Relaxed structures from a DFT study of Sn on Sb's site at the coherent twin boundary on (111) in GaSb (F-43m)

They can include metastable forms and reference structures, such as a clean host or a free molecule. Learned potentials proposed many of the starting structures, and made any amorphous part.

A guest at one site (Ga120Sb119Sn, charge -1), relaxed in r2SCAN:
240
Lattice="13.009 -7.5107 0 0 15.0215 0 0 0 35.4334" pbc="T T T"
Sb 6.503 -3.754 2.647
Sb 10.836 -3.752 2.636
Sb 0.003 0.002 2.644
Sb 4.334 0.002 2.644
Sb 8.67 0.001 2.647
Sb 2.169 3.753 2.644
Sb 6.51 3.758 2.636
Sb 10.843 3.757 2.647
Sb 0.001 7.508 2.647
Sb 4.336 7.508 2.647
Sb 8.676 7.512 2.647
Sb 2.169 11.26 2.636
Ga 8.673 -5.004 3.532
Ga 13.001 -5.002 3.529
Ga 10.839 -1.252 3.532
Ga 6.501 -1.249 3.538
Ga 4.346 2.509 3.528
Ga 8.674 2.507 3.532
Ga 2.169 6.254 3.538
Ga 6.508 6.259 3.532
Ga 10.846 6.262 3.538
Ga 0.003 10.013 3.532
Ga 4.335 10.013 3.532
Ga 2.169 13.76 3.529
Sb 8.676 -5.007 6.183
Sb 10.843 -1.255 6.183
Sb 2.168 -1.237 6.168
Sb 6.498 -1.248 6.189
Sb 0.012 2.496 6.168
Sb 4.324 2.496 6.168
Sb 8.669 2.503 6.183
Sb 2.168 6.252 6.189
Sb 6.503 6.256 6.183
Sb 10.847 6.263 6.189
Sb 0.001 10.017 6.183
Sb 4.335 10.017 6.183
Ga 10.852 -6.25 7.077
Ga 8.67 -2.501 7.07
Ga 13.007 -2.517 7.077
Ga 2.169 1.252 7.117
Ga 6.495 1.261 7.077
Ga 10.841 1.252 7.067
Ga 4.34 4.994 7.077
Ga 8.677 5.01 7.07
Ga 2.169 8.758 7.07
Ga 6.505 8.763 7.067
Ga 0.014 12.522 7.077
Ga 4.324 12.523 7.077
Sb 10.84 -6.243 9.749
Sb 8.668 -2.502 9.742
Sb 12.994 -2.514 9.749
Sn 2.167 1.251 9.735
Sb 6.503 1.268 9.749
Sb 10.84 1.251 9.738
Sb 4.349 4.997 9.749
Sb 8.675 5.008 9.742
Sb 2.167 8.757 9.742
Sb 6.504 8.762 9.738
Sb 0.013 12.509 9.749
Sb 4.32 12.51 9.749
Ga 2.166 -1.203 10.606
Ga 6.492 -1.247 10.608
Ga 10.839 -1.249 10.616
Ga 0.042 2.477 10.606
Ga 4.291 2.477 10.605
Ga 8.675 2.5 10.616
Ga 13.004 2.5 10.617
Ga 2.166 6.246 10.608
Ga 6.503 6.262 10.617
Ga 10.849 6.264 10.608
Ga 4.338 10.011 10.617
Ga 8.667 10.012 10.617
Sb 8.672 -5.004 13.274
Sb 12.996 -5.001 13.266
Sb 10.838 -1.254 13.274
Sb 6.498 -1.249 13.268
Sb 4.348 2.51 13.265
Sb 8.672 2.506 13.274
Sb 2.168 6.251 13.268
Sb 6.507 6.257 13.274
Sb 10.847 6.262 13.268
Sb 0.002 10.012 13.274
Sb 4.333 10.013 13.274
Sb 2.168 13.755 13.266
Ga 0.01 0.005 14.147
Ga 4.325 0.006 14.147
Ga 2.167 3.742 14.147
Ga 6.502 -3.753 14.15
Ga 10.842 -3.757 14.165
Ga 8.669 -0.001 14.15
Ga 6.501 3.753 14.165
Ga 10.842 3.757 14.15
Ga 0.001 7.507 14.15
Ga 4.334 7.507 14.15
Ga 8.675 7.51 14.15
Ga 2.167 11.268 14.165
Sb 6.503 -3.755 16.811
Sb 10.835 -3.753 16.821
Sb 0 0 16.808
Sb 4.336 0 16.808
Sb 8.671 0 16.811
Sb 2.168 3.755 16.808
Sb 6.51 3.758 16.821
Sb 10.842 3.756 16.811
Sb 0 7.508 16.811
Sb 4.336 7.508 16.811
Sb 8.674 7.511 16.811
Sb 2.168 11.26 16.821
Ga 10.842 -6.26 17.696
Ga 4.335 -2.503 17.696
Ga 8.668 -2.502 17.7
Ga 2.167 1.251 17.694
Ga 6.502 1.251 17.696
Ga 10.84 1.251 17.693
Ga 0 5.005 17.696
Ga 4.335 5.005 17.696
Ga 8.676 5.009 17.7
Ga 2.167 8.757 17.7
Ga 6.504 8.762 17.693
Ga 0 12.519 17.696
Sb 10.841 -6.26 20.355
Sb 4.337 -2.504 20.355
Sb 8.67 -2.502 20.358
Sb 2.168 1.251 20.353
Sb 6.504 1.251 20.354
Sb 10.841 1.251 20.352
Sb 0 5.007 20.354
Sb 4.336 5.007 20.355
Sb 8.675 5.008 20.358
Sb 2.168 8.759 20.358
Sb 6.504 8.762 20.352
Sb 0 12.518 20.355
Ga 8.672 -5.008 21.238
Ga 2.168 -1.252 21.238
Ga 6.502 -1.251 21.242
Ga 10.84 -1.252 21.238
Ga 0 2.503 21.238
Ga 4.336 2.503 21.238
Ga 8.672 2.503 21.238
Ga 2.168 6.256 21.242
Ga 6.504 6.258 21.238
Ga 10.842 6.259 21.242
Ga -0.001 10.014 21.238
Ga 4.336 10.014 21.238
Sb 8.673 -5.007 23.894
Sb 2.169 -1.252 23.893
Sb 6.504 -1.252 23.897
Sb 10.841 -1.252 23.894
Sb 0 2.503 23.893
Sb 4.337 2.503 23.893
Sb 8.673 2.503 23.894
Sb 2.168 6.258 23.897
Sb 6.505 6.259 23.894
Sb 10.842 6.259 23.897
Sb 0 10.014 23.894
Sb 4.337 10.014 23.894
Ga 6.504 -3.756 24.784
Ga 10.84 -3.756 24.784
Ga 0.001 0 24.784
Ga 4.335 0 24.784
Ga 8.673 0 24.784
Ga 2.168 3.754 24.784
Ga 6.504 3.755 24.784
Ga 10.841 3.755 24.784
Ga -0.001 7.51 24.784
Ga 4.336 7.51 24.784
Ga 8.672 7.511 24.784
Ga 2.168 11.266 24.784
Sb 6.505 -3.755 27.457
Sb 10.842 -3.755 27.457
Sb 0.002 0.001 27.457
Sb 4.337 0.001 27.457
Sb 8.674 0.001 27.457
Sb 2.169 3.755 27.457
Sb 6.506 3.756 27.457
Sb 10.842 3.755 27.457
Sb 0.001 7.511 27.457
Sb 4.338 7.511 27.457
Sb 8.674 7.511 27.457
Sb 2.169 11.266 27.457
Ga 8.674 -5.006 28.348
Ga 2.17 -1.251 28.348
Ga 6.506 -1.251 28.346
Ga 10.842 -1.251 28.348
Ga 0.002 2.504 28.348
Ga 4.338 2.504 28.348
Ga 8.675 2.504 28.348
Ga 2.17 6.259 28.346
Ga 6.507 6.26 28.348
Ga 10.843 6.26 28.346
Ga 0.002 10.015 28.348
Ga 4.338 10.015 28.348
Sb 8.673 -5.007 30.999
Sb 2.169 -1.252 30.999
Sb 6.504 -1.251 30.996
Sb 10.841 -1.252 30.999
Sb 0 2.504 30.999
Sb 4.337 2.504 30.999
Sb 8.674 2.504 30.999
Sb 2.169 6.257 30.996
Sb 6.506 6.259 30.999
Sb 10.843 6.26 30.996
Sb 0.001 10.014 30.999
Sb 4.337 10.014 30.999
Ga 10.842 -6.259 31.885
Ga 4.338 -2.504 31.885
Ga 8.671 -2.502 31.883
Ga 2.169 1.252 31.886
Ga 6.506 1.252 31.885
Ga 10.842 1.252 31.887
Ga 0.001 5.008 31.885
Ga 4.338 5.008 31.885
Ga 8.676 5.009 31.883
Ga 2.169 8.76 31.883
Ga 6.506 8.763 31.887
Ga 0.001 12.518 31.885
Sb 10.841 -6.258 34.537
Sb 4.336 -2.504 34.537
Sb 8.669 -2.501 34.535
Sb 2.169 1.252 34.539
Sb 6.505 1.252 34.537
Sb 10.841 1.252 34.54
Sb 0 5.007 34.537
Sb 4.337 5.007 34.537
Sb 8.677 5.01 34.535
Sb 2.169 8.758 34.535
Sb 6.505 8.763 34.541
Sb 0.001 12.518 34.537
Ga 6.504 -3.754 35.428
Ga 10.837 -3.752 35.42
Ga 0 0 35.428
Ga 4.338 0 35.428
Ga 8.672 0.001 35.428
Ga 2.169 3.757 35.428
Ga 6.51 3.758 35.42
Ga 10.843 3.756 35.428
Ga 0.001 7.51 35.428
Ga 4.337 7.51 35.428
Ga 8.675 7.512 35.428
Ga 2.169 11.261 35.42

A guest at one site (Ga120Sb119Sn, charge -1), relaxed in r2SCAN:
240
Lattice="13.009 -7.5107 0 0 15.0215 0 0 0 35.4334" pbc="T T T"
Ga 0.004 0.002 -0.003
Ga 8.67 0.002 -0.003
Ga 4.337 7.507 -0.003
Sb 6.503 -3.752 2.645
Sb 10.845 -3.755 2.645
Sb 0.006 0.003 2.649
Sb 4.336 0.014 2.633
Sb 8.667 0.004 2.649
Sb 2.181 3.748 2.633
Sb 6.492 3.748 2.634
Sb 10.838 3.756 2.645
Sb 0.002 7.508 2.645
Sb 4.337 7.505 2.649
Sb 8.671 7.508 2.645
Sb 2.17 11.269 2.645
Ga 8.673 -5.007 3.522
Ga 2.181 -1.247 3.534
Ga 6.493 -1.247 3.534
Ga 10.838 -1.249 3.527
Ga 0.01 2.512 3.534
Ga 8.664 2.512 3.534
Ga 2.167 6.247 3.534
Ga 6.507 6.247 3.534
Ga 10.846 6.262 3.528
Ga 0.001 10.015 3.522
Ga 4.337 10.01 3.528
Ga 4.337 2.504 3.578
Sb 8.672 -5.007 6.175
Sb 10.844 -1.254 6.181
Sb 2.155 -1.244 6.187
Sb 6.517 -1.243 6.187
Sb 0 2.488 6.188
Sn 4.335 2.504 6.179
Sb 8.672 2.488 6.187
Sb 2.181 6.266 6.187
Sb 6.491 6.266 6.188
Sb 10.837 6.257 6.182
Sb 0 10.014 6.175
Sb 4.336 10.019 6.181
Ga 4.337 -2.49 7.05
Ga 2.21 1.276 7.044
Ga 6.463 1.277 7.044
Ga 0.011 5.001 7.05
Ga 4.337 4.959 7.044
Ga 8.663 5.002 7.05
Ga 10.836 -6.256 7.054
Ga 8.673 -2.508 7.054
Ga 10.845 1.255 7.054
Ga 2.164 8.765 7.054
Ga 6.509 8.766 7.054
Ga 0 12.513 7.054
Sb 10.84 -6.259 9.733
Sb 4.335 -2.498 9.731
Sb 8.671 -2.504 9.733
Sb 2.159 1.247 9.727
Sb 6.512 1.247 9.727
Sb 10.839 1.252 9.733
Sb 0.004 5.004 9.731
Sb 4.335 5.017 9.727
Sb 8.667 5.005 9.731
Sb 2.167 8.762 9.733
Sb 6.504 8.762 9.733
Sb -0.001 12.518 9.733
Ga 8.671 -5.008 10.618
Ga 10.843 -1.255 10.615
Ga 2.165 -1.246 10.622
Ga 6.504 -1.246 10.622
Ga 0.003 2.499 10.622
Ga 4.334 2.503 10.602
Ga 8.666 2.499 10.622
Ga 13.007 2.503 10.618
Ga 2.173 6.256 10.622
Ga 6.497 6.256 10.622
Ga 10.835 6.256 10.615
Ga 4.335 10.019 10.615
Sb 8.672 -5.007 13.274
Sb 13.007 -5.005 13.277
Sb 6.503 -1.254 13.277
Sb 10.84 -1.252 13.272
Sb 4.336 2.504 13.263
Sb 8.674 2.506 13.277
Sb 2.165 6.26 13.277
Sb 6.507 6.26 13.277
Sb 10.841 6.259 13.272
Sb 0 10.014 13.274
Sb 4.336 10.014 13.272
Sb 2.168 13.767 13.277
Ga 10.839 -3.755 14.159
Ga 0 0 14.156
Ga 4.335 0.004 14.155
Ga 8.671 0 14.156
Ga 13.007 0 14.159
Ga 2.17 3.753 14.155
Ga 6.5 3.753 14.155
Ga 10.841 3.756 14.159
Ga 4.335 7.51 14.156
Ga 8.673 7.511 14.159
Ga 2.167 11.265 14.159
Ga 6.503 11.265 14.159
Sb 6.504 -3.757 16.816
Sb 10.839 -3.755 16.817
Sb 0 0 16.815
Sb 4.336 0 16.814
Sb 8.672 0 16.814
Sb 13.008 0.001 16.816
Sb 2.168 3.755 16.814
Sb 6.504 3.755 16.814
Sb 10.842 3.756 16.817
Sb 4.336 7.511 16.814
Sb 8.674 7.512 16.817
Sb 2.168 11.265 16.817
Ga 10.841 -6.259 17.701
Ga 4.335 -2.503 17.699
Ga 8.671 -2.503 17.701
Ga 2.167 1.252 17.699
Ga 6.504 1.252 17.699
Ga 10.839 1.252 17.701
Ga -0.001 5.007 17.699
Ga 4.336 5.007 17.699
Ga 8.672 5.007 17.699
Ga 2.167 8.761 17.701
Ga 6.504 8.761 17.701
Ga 0 12.518 17.701
Sb 10.841 -6.259 20.358
Sb 4.336 -2.503 20.356
Sb 8.672 -2.503 20.358
Sb 2.168 1.252 20.356
Sb 6.505 1.252 20.356
Sb 10.84 1.252 20.358
Sb 0 5.007 20.356
Sb 4.336 5.007 20.356
Sb 8.673 5.007 20.356
Sb 2.168 8.762 20.358
Sb 6.504 8.762 20.358
Sb 0 12.518 20.358
Ga 8.672 -5.007 21.242
Ga 2.168 -1.252 21.242
Ga 6.503 -1.252 21.242
Ga 10.841 -1.252 21.242
Ga 0 2.504 21.242
Ga 4.336 2.503 21.241
Ga 8.672 2.504 21.242
Ga 2.167 6.258 21.242
Ga 6.504 6.258 21.242
Ga 10.84 6.259 21.242
Ga -0.001 10.014 21.242
Ga 4.336 10.014 21.242
Sb 8.673 -5.007 23.896
Sb 2.169 -1.252 23.896
Sb 6.504 -1.252 23.896
Sb 10.841 -1.252 23.896
Sb 0.001 2.504 23.896
Sb 4.337 2.504 23.895
Sb 8.673 2.504 23.896
Sb 2.168 6.259 23.896
Sb 6.505 6.259 23.896
Sb 10.841 6.259 23.896
Sb 0 10.015 23.896
Sb 4.337 10.015 23.896
Ga 6.505 -3.756 24.787
Ga 10.841 -3.756 24.787
Ga 0 0 24.785
Ga 4.336 0 24.787
Ga 8.672 0 24.785
Ga 2.168 3.755 24.787
Ga 6.504 3.755 24.787
Ga 10.841 3.755 24.787
Ga 0 7.511 24.787
Ga 4.336 7.51 24.785
Ga 8.673 7.511 24.787
Ga 2.168 11.266 24.787
Sb 6.506 -3.755 27.458
Sb 10.842 -3.755 27.458
Sb 0.003 0.001 27.456
Sb 4.338 0.001 27.459
Sb 8.673 0.001 27.456
Sb 2.17 3.756 27.459
Sb 6.506 3.756 27.459
Sb 10.843 3.756 27.458
Sb 0.001 7.511 27.458
Sb 4.338 7.51 27.456
Sb 8.674 7.511 27.458
Sb 2.17 11.266 27.458
Ga 2.17 -1.251 28.349
Ga 6.507 -1.251 28.349
Ga 10.841 -1.25 28.347
Ga 0.002 2.504 28.349
Ga 8.675 2.504 28.349
Ga 2.17 6.26 28.349
Ga 6.507 6.26 28.349
Ga 10.845 6.261 28.347
Ga 4.338 10.013 28.347
Ga 8.675 -5.006 28.35
Ga 4.338 2.504 28.351
Ga 0.002 10.015 28.35
Sb 8.673 -5.007 31.001
Sb 2.169 -1.252 30.998
Sb 6.505 -1.252 30.999
Sb 10.838 -1.25 30.996
Sb 0.001 2.504 30.999
Sb 4.337 2.504 31.001
Sb 8.673 2.504 30.999
Sb 2.169 6.258 30.998
Sb 6.505 6.258 30.999
Sb 10.845 6.261 30.996
Sb 0.001 10.014 31.001
Sb 4.337 10.01 30.996
Ga 10.843 -6.258 31.888
Ga 8.673 -2.503 31.888
Ga 13.006 -2.501 31.88
Ga 2.169 1.252 31.889
Ga 6.506 1.252 31.889
Ga 10.841 1.253 31.888
Ga 4.338 5.008 31.889
Ga 8.678 5.01 31.88
Ga 2.169 8.762 31.888
Ga 6.506 8.762 31.888
Ga 0.003 12.519 31.888
Ga 4.338 12.513 31.88
Sb 10.843 -6.258 34.54
Sb 8.671 -2.502 34.54
Sb 13.005 -2.501 34.529
Sb 2.171 1.253 34.539
Sb 6.503 1.253 34.539
Sb 10.839 1.253 34.54
Sb 4.337 5.004 34.54
Sb 8.678 5.01 34.529
Sb 2.169 8.76 34.54
Sb 6.505 8.76 34.54
Sb 0.003 12.519 34.54
Sb 4.337 12.512 34.529
Ga 10.841 -3.753 35.426
Ga 4.337 -0.01 35.425
Ga 2.16 3.761 35.424
Ga 6.515 3.761 35.424
Ga 10.842 3.758 35.426
Ga -0.001 7.51 35.426
Ga 8.676 7.51 35.426
Ga 2.171 11.265 35.426
Ga 6.504 11.265 35.426

A guest at one site (Ga120Sb119Sn, charge -1), relaxed in r2SCAN:
240
Lattice="13.009 -7.5107 0 0 15.0215 0 0 0 35.4334" pbc="T T T"
Sb 10.839 -3.754 2.642
Sb 0 0.001 2.644
Sb 4.336 0.002 2.644
Sb 8.672 0.001 2.644
Sb 13.007 0.001 2.642
Sb 2.169 3.755 2.644
Sb 6.503 3.755 2.644
Sb 10.842 3.757 2.642
Sb 4.336 7.51 2.644
Sb 8.674 7.512 2.642
Sb 2.168 11.264 2.642
Sb 6.504 11.264 2.642
Ga 8.673 -5.007 3.532
Ga 13.008 -5.005 3.529
Ga 2.169 -1.254 3.529
Ga 6.504 -1.254 3.529
Ga 10.84 -1.251 3.532
Ga 4.336 2.504 3.54
Ga 8.674 2.506 3.529
Ga 2.166 6.26 3.529
Ga 6.507 6.26 3.529
Ga 10.842 6.26 3.532
Ga 0 10.015 3.532
Ga 4.336 10.014 3.532
Sb 8.672 -5.007 6.183
Sb 13.007 -5.006 6.177
Sb 6.503 -1.254 6.178
Sb 10.841 -1.252 6.183
Sb 4.336 2.504 6.187
Sb 8.674 2.505 6.178
Sb 2.165 6.26 6.177
Sb 6.506 6.26 6.177
Sb 10.84 6.259 6.183
Sb -0.001 10.014 6.183
Sb 4.336 10.015 6.183
Sb 2.168 13.768 6.178
Ga 10.842 -6.258 7.074
Ga 4.336 -2.502 7.077
Ga 8.672 -2.502 7.075
Ga 2.161 1.248 7.071
Ga 6.511 1.248 7.072
Ga 10.84 1.253 7.075
Ga 0.001 5.007 7.077
Ga 4.336 5.016 7.071
Ga 8.672 5.007 7.077
Ga 2.168 8.762 7.075
Ga 6.505 8.762 7.074
Ga 0.001 12.519 7.074
Sb 10.843 -6.259 9.744
Sb 4.336 -2.498 9.746
Sb 8.669 -2.502 9.744
Sb 2.18 1.258 9.731
Sb 6.491 1.258 9.731
Sb 10.837 1.253 9.744
Sb 0.005 5.003 9.746
Sb 4.335 4.992 9.731
Sb 8.666 5.003 9.746
Sb 2.168 8.759 9.744
Sb 6.503 8.759 9.744
Sb 0.002 12.519 9.744
Ga 10.843 -1.255 10.628
Ga 2.165 -1.24 10.637
Ga 6.505 -1.24 10.637
Ga 0.009 2.495 10.636
Ga 8.661 2.495 10.636
Ga 2.179 6.253 10.636
Ga 6.491 6.253 10.636
Ga 10.836 6.256 10.628
Ga -0.001 10.014 10.627
Ga 4.335 10.017 10.628
Ga 8.671 10.013 10.627
Ga 4.335 2.503 10.68
Sb 8.673 -5.007 13.279
Sb 2.182 -1.258 13.289
Sb 6.491 -1.258 13.289
Sb 10.838 -1.25 13.28
Sb 0.002 2.518 13.288
Sn 4.338 2.503 13.281
Sb 8.672 2.518 13.289
Sb 2.157 6.249 13.289
Sb 6.517 6.25 13.289
Sb 10.845 6.26 13.281
Sb 0.001 10.014 13.279
Sb 4.337 10.01 13.281
Ga 0.009 0.004 14.145
Ga 4.336 0.048 14.142
Ga 8.663 0.005 14.146
Ga 2.21 3.729 14.141
Ga 6.462 3.73 14.142
Ga 4.336 7.499 14.146
Ga 6.507 -3.758 14.151
Ga 10.838 -3.758 14.151
Ga 10.844 3.753 14.151
Ga 0 7.513 14.151
Ga 8.672 7.514 14.151
Ga 2.165 11.264 14.151
Sb 10.842 -3.753 16.812
Sb 0.006 0.003 16.808
Sb 4.337 -0.015 16.805
Sb 8.668 0.003 16.808
Sb 13.007 -0.003 16.812
Sb 2.156 3.762 16.804
Sb 6.518 3.762 16.805
Sb 10.841 3.758 16.812
Sb 4.337 7.504 16.808
Sb 8.676 7.508 16.811
Sb 2.172 11.264 16.812
Sb 6.502 11.264 16.812
Ga 10.844 -6.26 17.689
Ga 4.337 -2.503 17.705
Ga 8.671 -2.502 17.689
Ga 2.179 1.257 17.686
Ga 6.494 1.257 17.686
Ga 10.839 1.251 17.69
Ga 0.002 5.005 17.704
Ga 4.336 4.993 17.686
Ga 8.671 5.005 17.704
Ga 2.169 8.759 17.69
Ga 6.504 8.759 17.689
Ga 0.002 12.519 17.689
Sb 2.169 1.251 20.347
Sb 6.505 1.251 20.347
Sb 4.337 5.006 20.347
Sb 6.505 8.76 20.35
Sb 10.843 -6.259 20.35
Sb 8.672 -2.504 20.35
Sb 13.004 -2.501 20.361
Sb 10.84 1.252 20.35
Sb 8.679 5.01 20.361
Sb 2.169 8.76 20.35
Sb 0.003 12.518 20.35
Sb 4.337 12.511 20.361
Ga 8.673 -5.008 21.232
Ga 2.169 -1.251 21.235
Ga 6.504 -1.251 21.235
Ga 10.837 -1.25 21.239
Ga 0.002 2.502 21.235
Ga 4.337 2.502 21.233
Ga 8.671 2.502 21.235
Ga 2.169 6.256 21.235
Ga 6.504 6.256 21.235
Ga 10.846 6.26 21.239
Ga 0 10.013 21.233
Ga 4.337 10.008 21.239
Sb 8.674 -5.008 23.89
Sb 2.169 -1.252 23.892
Sb 6.506 -1.252 23.892
Sb 10.839 -1.251 23.895
Sb 0.001 2.503 23.892
Sb 4.337 2.503 23.89
Sb 8.674 2.503 23.892
Sb 2.169 6.259 23.892
Sb 6.505 6.259 23.892
Sb 10.845 6.26 23.895
Sb 0.001 10.014 23.89
Sb 4.337 10.01 23.895
Ga 6.505 -3.757 24.78
Ga 10.841 -3.756 24.78
Ga 0.002 0 24.784
Ga 4.337 -0.001 24.78
Ga 8.671 0 24.784
Ga 2.169 3.754 24.78
Ga 6.505 3.754 24.78
Ga 10.841 3.755 24.78
Ga 0 7.51 24.78
Ga 4.337 7.508 24.784
Ga 8.673 7.51 24.78
Ga 2.169 11.265 24.78
Sb 6.506 -3.755 27.455
Sb 10.842 -3.755 27.455
Sb 0.002 0 27.458
Sb 4.338 0 27.455
Sb 8.673 0 27.458
Sb 2.17 3.755 27.454
Sb 6.506 3.755 27.454
Sb 10.842 3.755 27.455
Sb 0.001 7.511 27.455
Sb 4.338 7.51 27.458
Sb 8.674 7.511 27.455
Sb 2.169 11.266 27.455
Ga 8.675 -5.007 28.345
Ga 2.171 -1.252 28.345
Ga 6.506 -1.252 28.345
Ga 10.843 -1.251 28.344
Ga 0.002 2.505 28.345
Ga 4.338 2.504 28.344
Ga 8.674 2.505 28.345
Ga 2.169 6.259 28.345
Ga 6.507 6.259 28.345
Ga 10.843 6.259 28.344
Ga 0.002 10.015 28.345
Ga 4.338 10.015 28.344
Sb 8.673 -5.007 30.997
Sb 2.169 -1.252 30.997
Sb 6.504 -1.252 30.997
Sb 10.841 -1.252 30.997
Sb 0.001 2.504 30.997
Sb 4.337 2.503 30.997
Sb 8.673 2.504 30.997
Sb 2.168 6.258 30.997
Sb 6.505 6.258 30.997
Sb 10.841 6.259 30.997
Sb 0 10.014 30.997
Sb 4.337 10.014 30.997
Ga 10.842 -6.259 31.882
Ga 4.337 -2.504 31.884
Ga 8.673 -2.503 31.882
Ga 2.169 1.252 31.883
Ga 6.505 1.252 31.883
Ga 10.841 1.252 31.882
Ga 0.001 5.007 31.884
Ga 4.337 5.007 31.883
Ga 8.674 5.007 31.884
Ga 2.169 8.762 31.882
Ga 6.505 8.762 31.882
Ga 0.001 12.518 31.882
Sb 10.842 -6.258 34.536
Sb 4.336 -2.504 34.538
Sb 8.672 -2.503 34.536
Sb 2.168 1.252 34.537
Sb 6.504 1.252 34.537
Sb 10.84 1.252 34.536
Sb 0 5.007 34.537
Sb 4.336 5.007 34.537
Sb 8.673 5.007 34.537
Sb 2.168 8.762 34.536
Sb 6.504 8.762 34.536
Sb 0.001 12.518 34.536
Ga 6.505 -3.756 35.423
Ga 10.84 -3.754 35.423
Ga 0.001 0.001 35.425
Ga 4.337 0.001 35.425
Ga 8.673 0.001 35.425
Ga 2.169 3.756 35.425
Ga 6.505 3.756 35.425
Ga 10.842 3.756 35.423
Ga -0.001 7.512 35.423
Ga 4.337 7.511 35.425
Ga 8.674 7.512 35.423
Ga 2.169 11.265 35.423
